Relaxed crystal structures

Ca5Cr3O12 (Pnma), relaxed in r2SCAN:
{"group": "Pnma", "cell": {"a": 6.715, "b": 16.003, "c": 10.267}, "sites": [["Ca", "4c", 0.0435, 0.25, 0.1785], ["Ca", "8d", 0.1241, 0.5925, 0.5672], ["Ca", "8d", 0.1828, 0.6066, 0.1683], ["Cr", "4c", 0.0269, 0.25, 0.5778], ["Cr", "8d", 0.1376, 0.5721, 0.8712], ["O", "4c", 0.2764, 0.25, 0.5909], ["O", "4c", 0.428, 0.25, 0.0745], ["O", "8d", 0.0413, 0.1202, 0.0345], ["O", "8d", 0.0433, 0.6567, 0.3564], ["O", "8d", 0.0733, 0.0082, 0.7683], ["O", "8d", 0.1889, 0.0395, 0.4848], ["O", "8d", 0.2249, 0.6521, 0.7727]]}

La3Fe5O12 (Ia-3d), relaxed in r2SCAN:
{"group": "Ia-3d", "cell": {"a": 12.731}, "sites": [["La", "24c", 0.125, 0, 0.25], ["Fe", "16a", 0, 0, 0], ["Fe", "24d", 0.375, 0, 0.25], ["O", "96h", 0.031, 0.0504, 0.6484]]}

Gd3Sb5O12 (I-43m), relaxed in r2SCAN:
{"group": "I-43m", "cell": {"a": 10.886}, "sites": [["Gd", "12d", 0.25, 0.5, 0], ["Sb", "8c", 0.244, 0.244, 0.244], ["Sb", "12e", 0.2817, 0, 0], ["O", "24g", 0.0991, 0.0991, 0.3947], ["O", "24g", 0.1389, 0.1389, 0.6628]]}
